Relaxed structures: P-62m Pd2Ge(10-10) on I-42m V3S(110)

4 cells of Pd2Ge(10-10) on 3 of V3S(110), with [1-21-6] along [1-13]; the film is strained by −0.5% and −2.7% in the plane and +2.4% along its normal. The learned potential PET-MAD placed the film on the substrate, for up to three pairs of terminations. DFT then relaxed up to 6 Å on each side of the interface, with the rest of the substrate held and the rest of the film rigid, and the same atoms of each slab alone.

The interface (24 Ge, 48 Pd, 24 S and 72 V atoms), relaxed in r2SCAN+rVV10:
168
Lattice="6.7818 6.6343 0 -6.7818 6.6343 0 0 0 38.4" pbc="T T F"
V -3.554 6.63 7.524
V 0.967 6.63 7.524
V 5.488 6.63 7.524
S 0.061 1.863 7.656
S -2.196 4.764 7.652
S 2.325 4.764 7.652
S -2.2 8.497 7.656
S 2.321 8.497 7.656
S 0.064 11.399 7.652
V -2.222 2.426 7.824
V 2.299 2.426 7.824
V 0.041 4.202 7.829
V 0.038 9.06 7.824
V -2.219 10.836 7.829
V 2.302 10.836 7.829
V -5.602 6.63 8.62
V -1.081 6.63 8.62
V 3.44 6.63 8.62
V -1.141 1.239 9.864
V 1.056 2.585 9.873
V -1.206 4.04 9.88
V 3.315 4.04 9.88
V -3.401 5.39 9.864
V 1.12 5.39 9.864
V -3.402 7.873 9.864
V 1.119 7.873 9.864
V -1.205 9.22 9.873
V 3.316 9.22 9.873
V 1.054 10.674 9.88
V -1.14 12.025 9.864
V -5.555 6.633 11.093
V -1.034 6.633 11.093
V 3.487 6.633 11.093
S 0.015 1.897 11.812
S -2.244 4.738 11.818
S 2.277 4.738 11.818
S -2.246 8.531 11.812
S 2.276 8.531 11.812
S 0.016 11.373 11.818
V -2.261 2.373 12.22
V 2.261 2.373 12.22
V 0 4.261 12.22
V 0 9.007 12.22
V -2.261 10.896 12.22
V 2.261 10.896 12.22
V -3.354 6.634 12.504
V 1.167 6.634 12.504
V 5.689 6.634 12.504
V -5.614 6.634 13.826
V -1.093 6.634 13.826
V 3.428 6.634 13.826
V -0.004 2.385 14.127
V -2.258 4.281 14.126
V 2.257 4.278 14.131
V -2.262 9.019 14.121
V 2.254 9.02 14.14
V -0.009 10.914 14.137
S -4.52 8.544 14.544
S -4.517 4.729 14.578
S 0.003 4.73 14.593
S 4.52 4.726 14.584
S 4.524 8.546 14.557
S -0.004 8.555 14.575
V -3.35 6.644 15.289
V 5.694 6.639 15.292
V 1.181 6.659 15.297
V 1.052 1.246 16.45
V -1.144 2.686 16.442
V -3.406 9.31 16.422
V -3.39 4.052 16.508
V 1.111 4.061 16.527
V -1.203 5.488 16.484
V 3.34 5.465 16.483
V -1.226 7.893 16.471
V 3.316 7.893 16.473
V 1.125 9.338 16.472
V -1.154 10.67 16.515
V 1.062 12.097 16.482
V -3.31 6.688 17.84
V 1.148 6.719 17.834
V 5.764 6.694 17.818
S -4.549 8.643 18.308
S -0.058 8.665 18.349
S -4.591 4.73 18.412
S 4.578 8.593 18.381
S -0.08 4.827 18.459
S 4.505 4.839 18.468
V -2.253 4.237 18.728
V 2.253 4.27 18.768
V 0.038 2.54 18.89
V 2.328 9.069 18.916
V -2.328 9.152 18.86
V -0.045 10.893 18.934
V 3.205 6.78 18.961
V -5.71 6.763 19.054
V -1.301 6.841 19.268
Pd 0.828 5.506 20.599
Pd -3.498 5.564 20.552
Pd 3.828 5.133 20.88
Ge -3.028 7.91 21.032
Pd -0.058 12.195 21.035
Ge -0.05 1.422 21.121
Ge 0.559 7.869 21.143
Pd 1.976 3.03 21.244
Ge 3.48 8.059 21.193
Pd -1.179 9.655 21.3
Pd -1.564 3.546 21.361
Pd 1.762 10.05 21.402
Pd -1.362 6.471 22.439
Pd -4.937 6.804 22.646
Pd 2.118 6.559 22.816
Pd 5.13 6.877 22.763
Ge 0.375 4.66 22.948
Ge -3.3 4.795 22.951
Ge 3.813 4.589 23.206
Ge 0.254 11.22 23.226
Pd 0.185 2.306 23.425
Pd -3.032 8.786 23.384
Pd 0.281 8.745 23.502
Pd 3.509 9.04 23.46
Pd 1.972 3.914 24.944
Pd -3.172 6.21 24.955
Pd 0.234 6.153 24.967
Ge -4.854 8.018 24.987
Ge 5.28 8.082 25.03
Pd 0.182 12.893 25.012
Pd -1.485 3.972 25.055
Pd 3.682 6.186 25.098
Ge -1.447 7.933 25.067
Ge 1.958 7.944 25.097
Pd -1.42 10.514 25.082
Pd 1.896 10.605 25.129
Pd 0.235 2.236 26.652
Pd -3.156 8.87 26.652
Pd 0.235 8.87 26.652
Pd 3.626 8.87 26.652
Ge -3.156 4.681 27.01
Ge 0.235 4.681 27.01
Ge 3.626 4.681 27.01
Ge 0.235 11.315 27.01
Pd -4.851 6.65 27.328
Pd -1.461 6.65 27.328
Pd 1.93 6.65 27.328
Pd 5.321 6.65 27.328
Pd -1.46 3.406 28.615
Pd 1.931 3.406 28.615
Pd -1.46 10.04 28.615
Pd 1.93 10.04 28.615
Ge 0.236 1.414 28.987
Ge -3.155 8.048 28.987
Ge 0.236 8.048 28.987
Ge 3.627 8.048 28.987
Pd -3.156 5.564 29.348
Pd 0.234 5.564 29.348
Pd 3.625 5.564 29.348
Pd 0.234 12.198 29.348
Pd -4.85 7.379 30.665
Pd -1.459 7.379 30.665
Pd 1.931 7.379 30.665
Pd 5.322 7.379 30.665
Pd 0.235 3.058 30.909
Pd -3.156 9.692 30.909
Pd 0.235 9.692 30.909
Pd 3.626 9.692 30.909
Ge -4.85 4.835 31.001
Ge -1.46 4.835 31.001
Ge 1.931 4.835 31.001
Ge -1.46 11.469 31.001

The strained slab of P-62m Pd2Ge(10-10) alone (24 Ge and 48 Pd atoms), relaxed in r2SCAN+rVV10:
72
Lattice="6.7818 6.6343 0 -6.7818 6.6343 0 0 0 24" pbc="T T F"
Pd -3.431 5.657 6.898
Pd 0.374 5.656 6.896
Pd 3.352 5.656 6.898
Pd 0.372 12.29 6.896
Ge 0.07 1.457 7.235
Ge -3.128 8.091 7.236
Ge 0.072 8.091 7.235
Ge 3.654 8.091 7.237
Pd -1.529 3.512 7.531
Pd -1.528 10.145 7.531
Pd 1.862 3.296 7.577
Pd 1.863 9.931 7.576
Pd -1.527 6.708 8.817
Pd 5.255 6.707 8.818
Pd -4.922 6.967 8.818
Pd 1.861 6.965 8.819
Ge -3.26 4.763 9.101
Ge 0.209 4.764 9.1
Ge 3.522 4.762 9.102
Ge 0.21 11.398 9.101
Pd 0.063 2.345 9.582
Pd -3.122 8.977 9.583
Pd 0.064 8.979 9.582
Pd 3.66 8.977 9.583
Pd 1.862 3.978 11.08
Pd -3.271 6.228 11.111
Pd 0.213 6.227 11.112
Pd 3.511 6.228 11.112
Ge -4.92 8.089 11.102
Ge 1.862 8.088 11.102
Pd 1.863 10.612 11.081
Pd 0.213 12.862 11.112
Pd -1.53 4.035 11.198
Ge -1.528 7.986 11.166
Ge 5.253 7.986 11.166
Pd -1.529 10.669 11.197
Pd 0.167 2.295 12.748
Pd -3.224 8.929 12.748
Pd 0.167 8.929 12.748
Pd 3.558 8.929 12.748
Ge -3.224 4.74 13.106
Ge 0.167 4.74 13.106
Ge 3.558 4.74 13.106
Ge 0.167 11.374 13.106
Pd -4.92 6.709 13.424
Pd -1.529 6.709 13.424
Pd 1.862 6.709 13.424
Pd 5.253 6.709 13.424
Pd -1.529 3.465 14.711
Pd 1.862 3.465 14.711
Pd -1.529 10.099 14.711
Pd 1.862 10.099 14.711
Ge 0.167 1.473 15.083
Ge -3.223 8.107 15.083
Ge 0.168 8.107 15.083
Ge 3.558 8.107 15.083
Pd -3.225 5.622 15.444
Pd 0.166 5.622 15.444
Pd 3.557 5.622 15.444
Pd 0.166 12.257 15.444
Pd -4.919 7.438 16.761
Pd -1.528 7.438 16.761
Pd 1.863 7.438 16.761
Pd 5.254 7.438 16.761
Pd 0.167 3.117 17.005
Pd -3.224 9.751 17.005
Pd 0.167 9.751 17.005
Pd 3.558 9.751 17.005
Ge -4.919 4.893 17.097
Ge -1.528 4.893 17.097
Ge 1.863 4.893 17.097
Ge -1.528 11.528 17.097

The interface (24 Ge, 48 Pd, 24 S and 72 V atoms), relaxed in r2SCAN+rVV10:
168
Lattice="6.7818 6.6343 0 -6.7818 6.6343 0 0 0 38.4" pbc="T T F"
V -3.554 6.63 7.46
V 0.967 6.63 7.46
V 5.488 6.63 7.46
S 0.061 1.863 7.592
S -2.196 4.764 7.588
S 2.325 4.764 7.588
S -2.2 8.497 7.592
S 2.321 8.497 7.592
S 0.064 11.399 7.588
V -2.222 2.426 7.76
V 2.299 2.426 7.76
V 0.041 4.202 7.765
V 0.038 9.06 7.76
V -2.219 10.836 7.765
V 2.302 10.836 7.765
V -5.602 6.63 8.556
V -1.081 6.63 8.556
V 3.44 6.63 8.556
V -1.141 1.239 9.8
V 1.056 2.585 9.809
V -1.206 4.04 9.816
V 3.315 4.04 9.816
V -3.401 5.39 9.8
V 1.12 5.39 9.8
V -3.402 7.873 9.8
V 1.119 7.873 9.8
V -1.205 9.22 9.809
V 3.316 9.22 9.809
V 1.054 10.674 9.816
V -1.14 12.025 9.8
V -5.555 6.633 11.029
V -1.034 6.633 11.029
V 3.487 6.633 11.029
S 0.015 1.897 11.748
S -2.246 8.531 11.748
S 2.276 8.531 11.748
S -2.244 4.738 11.754
S 2.277 4.738 11.754
S 0.016 11.373 11.754
V -2.261 2.373 12.156
V 2.261 2.373 12.156
V 0 4.261 12.156
V 0 9.007 12.156
V -2.261 10.896 12.156
V 2.261 10.896 12.156
V -3.354 6.634 12.44
V 1.167 6.634 12.44
V 5.689 6.634 12.44
V -5.614 6.634 13.761
V -1.093 6.634 13.761
V 3.428 6.634 13.761
V -0.003 2.357 14.066
V -2.256 4.253 14.06
V 2.283 4.256 14.054
V -2.27 8.992 14.079
V 2.254 8.997 14.078
V 0.009 10.885 14.061
S -4.508 4.727 14.489
S 0.016 4.723 14.474
S 4.541 4.728 14.483
S -0.005 8.542 14.528
S 4.523 8.538 14.521
S -4.524 8.56 14.535
V -3.348 6.631 15.229
V 1.183 6.622 15.227
V 5.704 6.624 15.229
V 1.16 3.925 16.343
V 1.067 1.164 16.415
V -1.153 2.635 16.442
V -3.403 3.99 16.407
V -1.202 5.426 16.363
V 3.329 5.418 16.381
V -1.199 7.822 16.444
V 3.323 7.845 16.444
V 1.128 9.248 16.437
V -1.117 10.579 16.373
V 1.067 12.033 16.399
V -3.386 9.245 16.46
V 1.217 6.544 17.764
V 5.716 6.55 17.762
V -3.299 6.583 17.782
S -0.071 4.586 18.187
S 4.456 4.582 18.249
S -4.581 4.676 18.305
S 0.03 8.481 18.35
S -4.502 8.464 18.356
S 4.528 8.478 18.375
V 0.02 2.313 18.705
V 2.218 4.123 18.709
V -2.344 4.195 18.714
V -0.018 10.803 18.743
V 3.321 6.531 19.014
V -5.739 6.604 19.027
V -2.177 8.994 19.016
V 2.296 9.034 18.965
V -1.125 6.525 19.052
Pd 5.303 5.712 20.574
Pd 1.373 5.814 20.597
Pd -3.338 7.238 20.911
Ge 0.375 3.469 21.004
Pd 1.496 11.591 20.969
Ge 3.279 3.275 21.096
Pd -1.575 5.032 21.062
Ge -3.354 3.346 21.154
Ge -0.475 10.068 21.161
Pd 0.213 1.02 21.276
Pd 3.319 7.585 21.348
Pd -0.453 7.652 21.338
Pd 3.343 5.038 22.872
Ge 1.551 6.839 22.921
Ge 5.077 6.86 22.921
Pd 1.465 9.314 22.868
Pd 1.777 2.615 22.995
Pd -1.654 2.702 23.004
Ge -5.078 6.694 22.963
Pd -3.503 4.858 23.126
Pd 0.114 4.906 23.134
Ge -1.826 6.655 23.077
Pd -1.909 9.288 23.098
Pd -0.193 11.601 23.136
Pd 3.299 7.668 24.518
Pd -0.009 0.989 24.578
Pd -0.094 7.646 24.599
Pd -3.481 7.598 24.672
Ge -3.464 3.399 25.046
Ge -0.032 3.402 25.037
Ge 3.3 3.488 24.964
Ge -0.09 10.064 25.031
Pd -1.742 5.41 25.346
Pd -5.178 5.421 25.362
Pd 1.678 5.515 25.377
Pd 4.963 5.528 25.376
Pd -1.764 2.147 26.59
Pd 1.627 2.147 26.59
Pd -1.764 8.781 26.59
Pd 1.627 8.781 26.59
Ge -0.066 0.117 26.95
Ge -3.457 6.751 26.95
Ge -0.066 6.751 26.95
Ge 3.325 6.751 26.95
Pd -3.462 4.325 27.344
Pd -0.071 4.325 27.344
Pd 3.32 4.325 27.344
Pd -0.071 10.959 27.344
Pd -0.072 1.697 28.832
Pd -3.462 8.331 28.832
Pd -0.072 8.331 28.832
Pd 3.319 8.331 28.832
Ge -1.766 3.493 29.002
Ge 1.624 3.493 29.002
Pd -5.157 6.026 28.972
Pd -1.766 6.026 28.972
Pd 1.625 6.026 28.972
Pd 5.016 6.026 28.972
Ge -1.766 10.128 29.002
Ge 1.624 10.128 29.002
Pd -3.463 4.288 30.609
Pd -0.072 4.288 30.609
Pd 3.319 4.288 30.609
Pd -0.072 10.923 30.609
Ge -0.071 0.11 30.833
Ge -3.462 6.745 30.833
Ge -0.071 6.745 30.833
Ge 3.32 6.745 30.833
Pd -1.768 1.895 31.052
Pd 1.623 1.895 31.052
Pd -1.768 8.529 31.052
Pd 1.623 8.529 31.052

The strained slab of P-62m Pd2Ge(10-10) alone (24 Ge and 48 Pd atoms), relaxed in r2SCAN+rVV10:
72
Lattice="6.7818 6.6343 0 -6.7818 6.6343 0 0 0 24" pbc="T T F"
Pd 1.601 5.116 6.949
Pd 4.983 5.126 6.948
Pd -5.191 5.111 6.953
Pd -1.792 5.117 6.954
Ge -0.097 3.339 7.107
Ge 3.299 3.337 7.11
Ge -0.114 9.973 7.108
Ge 3.296 9.975 7.106
Pd -0.104 0.883 7.37
Pd -3.483 7.515 7.375
Pd -0.109 7.517 7.372
Pd 3.297 7.519 7.366
Pd 1.594 9.259 8.95
Pd -1.794 2.625 8.965
Pd 1.598 2.622 8.959
Ge -5.188 6.704 8.964
Ge -1.794 6.702 8.98
Ge 1.598 6.707 8.961
Ge 4.985 6.708 8.974
Pd -1.796 9.255 8.978
Pd -3.492 4.91 9.159
Pd -0.094 4.91 9.16
Pd 3.292 4.91 9.161
Pd -0.104 11.544 9.16
Pd -0.095 0.951 10.609
Pd -3.497 7.582 10.611
Pd -0.091 7.584 10.61
Pd 3.285 7.587 10.608
Ge -0.097 3.362 11.029
Ge 3.291 3.361 11.03
Ge -0.098 9.996 11.029
Ge 3.291 9.997 11.029
Pd -5.187 5.423 11.407
Pd -1.794 5.429 11.408
Pd 1.598 5.425 11.409
Pd 4.986 5.432 11.411
Pd -1.794 2.077 12.608
Pd 1.597 2.077 12.608
Pd -1.794 8.711 12.608
Pd 1.597 8.711 12.608
Ge -3.487 6.681 12.968
Ge -0.096 6.681 12.968
Ge 3.295 6.681 12.968
Ge 6.686 6.681 12.968
Pd -3.492 4.255 13.362
Pd -0.101 4.255 13.362
Pd 3.29 4.255 13.362
Pd -0.101 10.889 13.362
Pd -0.101 1.627 14.849
Pd -3.492 8.261 14.849
Pd -0.101 8.261 14.849
Pd 3.289 8.261 14.849
Ge -1.796 3.423 15.02
Ge 1.594 3.423 15.02
Pd -5.187 5.955 14.989
Pd -1.796 5.955 14.989
Pd 1.595 5.955 14.989
Pd 4.986 5.955 14.989
Ge -1.796 10.058 15.02
Ge 1.594 10.058 15.02
Pd -3.493 4.218 16.626
Pd -0.102 4.218 16.626
Pd 3.289 4.218 16.626
Pd -0.102 10.853 16.626
Ge -3.491 6.675 16.851
Ge -0.101 6.675 16.851
Ge 3.29 6.675 16.851
Ge 6.681 6.675 16.851
Pd -1.798 1.825 17.07
Pd 1.593 1.825 17.07
Pd -1.798 8.459 17.07
Pd 1.593 8.459 17.07

The interface (24 Ge, 48 Pd, 24 S and 72 V atoms), relaxed in r2SCAN+rVV10:
168
Lattice="6.7818 6.6343 0 -6.7818 6.6343 0 0 0 38.4" pbc="T T F"
V -3.554 6.63 7.406
V 0.967 6.63 7.406
V 5.488 6.63 7.406
S 0.061 1.863 7.539
S -2.196 4.764 7.534
S 2.325 4.764 7.534
S -2.2 8.497 7.539
S 2.321 8.497 7.539
S 0.064 11.399 7.534
V -2.222 2.426 7.707
V 2.299 2.426 7.707
V 0.041 4.202 7.712
V 0.038 9.06 7.707
V -2.219 10.836 7.712
V 2.302 10.836 7.712
V -5.602 6.63 8.502
V -1.081 6.63 8.502
V 3.44 6.63 8.502
V -1.141 1.239 9.746
V -3.401 5.39 9.747
V 1.12 5.39 9.747
V -3.402 7.873 9.746
V 1.119 7.873 9.746
V -1.14 12.025 9.747
V 1.056 2.585 9.756
V -1.206 4.04 9.763
V 3.315 4.04 9.763
V -1.205 9.22 9.756
V 3.316 9.22 9.756
V 1.054 10.674 9.763
V -5.555 6.633 10.976
V -1.034 6.633 10.976
V 3.487 6.633 10.976
S 0.015 1.897 11.695
S -2.244 4.738 11.7
S 2.277 4.738 11.7
S -2.246 8.531 11.695
S 2.276 8.531 11.695
S 0.016 11.373 11.7
V -2.261 2.373 12.103
V 2.261 2.373 12.103
V 0 4.261 12.103
V 0 9.007 12.103
V -2.261 10.896 12.103
V 2.261 10.896 12.103
V -3.354 6.634 12.386
V 1.167 6.634 12.386
V 5.689 6.634 12.386
V -5.614 6.634 13.708
V -1.093 6.634 13.708
V 3.428 6.634 13.708
V 0.016 2.393 13.999
V -2.278 4.289 14.024
V 2.254 4.286 14.026
V -2.257 9.028 14.001
V 2.28 9.02 13.991
V -0.003 10.923 14.013
S -4.507 8.547 14.43
S 0.01 8.549 14.402
S 4.543 8.541 14.408
S -4.528 4.701 14.512
S -0.011 4.724 14.482
S 4.523 4.741 14.475
V -3.352 6.646 15.174
V 1.176 6.662 15.166
V 5.719 6.661 15.177
V 1.155 9.398 16.245
V 1.073 1.265 16.346
V -1.103 2.762 16.258
V -1.223 7.877 16.29
V 3.32 7.876 16.299
V -3.401 9.329 16.338
V 1.138 4.068 16.393
V -1.19 5.491 16.386
V 3.329 5.468 16.397
V -1.163 10.682 16.406
V 1.079 12.141 16.391
V -3.383 4.077 16.466
V -3.303 6.755 17.721
V 1.207 6.786 17.702
V 5.692 6.797 17.71
S -0.098 8.744 18.083
S 4.45 8.789 18.098
S -4.578 8.675 18.242
S 0.03 4.844 18.306
S -4.481 4.884 18.422
S 4.523 4.882 18.352
V 2.165 9.197 18.583
V 0.027 11.009 18.617
V -0.024 2.483 18.672
V -2.338 9.155 18.671
V -2.177 4.331 18.927
V 2.297 4.328 18.885
V -5.752 6.762 18.977
V -1.131 6.811 18.98
V 3.339 6.853 18.987
Pd 1.3 7.493 20.585
Pd 5.31 7.575 20.623
Pd -3.464 6.013 20.67
Ge 3.216 9.255 20.884
Ge 0.143 9.748 20.868
Ge -0.446 3.207 21.041
Pd 1.43 1.525 21.117
Ge 3.313 3.28 21.057
Pd -1.751 8.155 21.062
Pd 0.233 12.244 21.156
Pd -0.54 5.672 21.263
Pd 3.296 5.776 21.352
Pd -2.236 4.003 22.528
Pd 1.422 4.047 22.478
Pd -1.624 10.667 22.537
Pd 1.781 10.566 22.602
Ge 1.363 6.444 22.898
Ge -5.02 6.479 22.934
Ge 5.213 6.46 22.899
Ge -2.113 6.521 22.961
Pd 3.281 8.146 23.092
Pd -0.034 8.48 23.234
Pd -0.313 2.021 23.34
Pd -3.535 8.691 23.344
Pd -0.283 5.088 24.5
Pd 3.253 5.086 24.471
Pd -0.02 11.781 24.534
Pd -3.555 5.187 24.662
Ge -2 3.123 24.884
Ge 1.498 3.211 24.878
Ge 1.576 9.734 24.906
Ge -1.758 9.836 24.879
Pd 1.551 7.297 25.236
Pd 4.93 7.305 25.249
Pd -5.265 7.417 25.221
Pd -1.808 7.408 25.235
Pd -0.15 2.423 26.845
Ge -3.54 6.453 26.842
Ge -0.15 6.453 26.842
Ge 3.241 6.453 26.842
Pd -3.541 9.057 26.845
Pd -0.15 9.057 26.845
Pd 3.241 9.057 26.845
Ge -0.149 13.087 26.842
Pd -1.846 4.657 26.877
Pd 1.545 4.657 26.877
Pd -1.846 11.292 26.877
Pd 1.545 11.292 26.877
Pd -5.237 7.344 28.406
Pd -1.846 7.344 28.406
Pd 1.544 7.344 28.406
Pd 4.935 7.344 28.406
Ge -1.846 3.145 28.868
Ge 1.545 3.145 28.868
Ge -1.846 9.779 28.868
Ge 1.545 9.779 28.868
Pd -3.542 5.176 29.147
Pd -0.151 5.176 29.147
Pd 3.24 5.176 29.147
Pd -0.151 11.811 29.147
Pd -0.153 1.747 30.405
Pd -3.544 8.382 30.405
Pd -0.153 8.382 30.405
Pd 3.237 8.382 30.405
Ge -5.237 6.441 30.74
Ge -1.846 6.441 30.74
Ge 1.545 6.441 30.74
Ge 4.936 6.441 30.74
Pd -1.849 4.005 31.104
Pd 1.542 4.005 31.104
Pd -1.849 10.639 31.104
Pd 1.542 10.639 31.104

The strained slab of P-62m Pd2Ge(10-10) alone (24 Ge and 48 Pd atoms), relaxed in r2SCAN+rVV10:
72
Lattice="6.7818 6.6343 0 -6.7818 6.6343 0 0 0 24" pbc="T T F"
Ge -0.171 3.356 6.889
Ge 3.22 3.353 6.891
Ge -0.172 9.983 6.885
Ge 3.22 9.982 6.891
Pd 1.522 1.565 6.971
Pd -1.87 8.198 6.968
Pd 1.523 8.197 6.967
Pd 4.922 8.199 6.97
Pd -3.566 5.869 7.235
Pd -0.173 5.873 7.238
Pd 3.224 5.873 7.239
Pd -0.169 12.502 7.229
Pd -1.868 4.095 8.544
Pd 1.524 4.096 8.543
Pd -1.862 10.728 8.544
Pd 1.521 10.726 8.544
Ge -5.261 6.595 8.895
Ge -1.872 6.595 8.895
Ge 1.525 6.596 8.896
Ge 4.923 6.595 8.896
Pd -0.171 1.965 9.278
Pd -3.562 8.596 9.275
Pd -0.172 8.588 9.272
Pd 3.22 8.591 9.272
Pd -3.564 5.184 10.558
Pd -0.172 5.184 10.559
Pd 3.221 5.183 10.558
Pd -0.171 11.82 10.559
Ge -1.869 3.205 10.882
Ge 1.525 3.206 10.883
Ge -1.864 9.838 10.882
Ge 1.523 9.838 10.882
Pd -5.257 7.396 11.238
Pd -1.867 7.395 11.239
Pd 1.525 7.396 11.239
Pd 4.915 7.396 11.238
Pd -0.171 2.473 12.843
Ge -3.562 6.504 12.84
Ge -0.171 6.504 12.84
Ge 3.22 6.504 12.84
Ge 6.611 6.504 12.84
Pd -3.562 9.108 12.843
Pd -0.171 9.108 12.843
Pd 3.22 9.108 12.843
Pd -1.867 4.708 12.874
Pd 1.524 4.708 12.874
Pd -1.867 11.342 12.874
Pd 1.524 11.342 12.874
Pd -5.258 7.394 14.404
Pd -1.868 7.394 14.404
Pd 1.523 7.394 14.404
Pd 4.914 7.394 14.404
Ge -1.867 3.195 14.866
Ge 1.524 3.195 14.866
Ge -1.867 9.83 14.866
Ge 1.524 9.83 14.866
Pd -3.563 5.227 15.145
Pd -0.172 5.227 15.145
Pd 3.219 5.227 15.145
Pd -0.172 11.861 15.145
Pd -0.175 1.798 16.403
Pd -3.565 8.432 16.403
Pd -0.175 8.432 16.403
Pd 3.216 8.432 16.403
Ge -5.258 6.492 16.738
Ge -1.867 6.492 16.738
Ge 1.524 6.492 16.738
Ge 4.914 6.492 16.738
Pd -1.87 4.056 17.102
Pd 1.52 4.056 17.102
Pd -1.87 10.69 17.102
Pd 1.521 10.69 17.102
